Relaxed crystal structures

CrOCl (Pmmn), relaxed in r2SCAN+U+rVV10:
{"group": "Pmmn", "origin": 2, "cell": {"a": 3.19, "b": 3.858, "c": 7.706}, "sites": [["Cr", "2a", 0.25, 0.25, 0.1091], ["O", "2b", 0.25, 0.75, 0.0538], ["Cl", "2b", 0.25, 0.75, 0.6713]]}

ThTcBr (R-3m), relaxed in r2SCAN+rVV10:
{"group": "R-3m", "cell": {"a": 4.139, "c": 33.641}, "sites": [["Th", "6c", 0, 0, 0.0611], ["Tc", "6c", 0, 0, 0.3428], ["Br", "6c", 0, 0, 0.2122]]}

Gd2BiI2 (P-3m1), relaxed in r2SCAN+rVV10:
{"group": "P-3m1", "cell": {"a": 4.39, "c": 10.786}, "sites": [["Gd", "2d", "1/3", "2/3", 0.1643], ["Bi", "1a", 0, 0, 0], ["I", "2d", "1/3", "2/3", 0.6577]]}

Ni2Te4Br (R-3m), relaxed in r2SCAN+rVV10:
{"group": "R-3m", "cell": {"a": 3.853, "c": 38.375}, "sites": [["Ni", "6c", 0, 0, 0.4301], ["Te", "6c", 0, 0, 0.1292], ["Te", "6c", 0, 0, 0.2702], ["Br", "3a", 0, 0, 0]]}
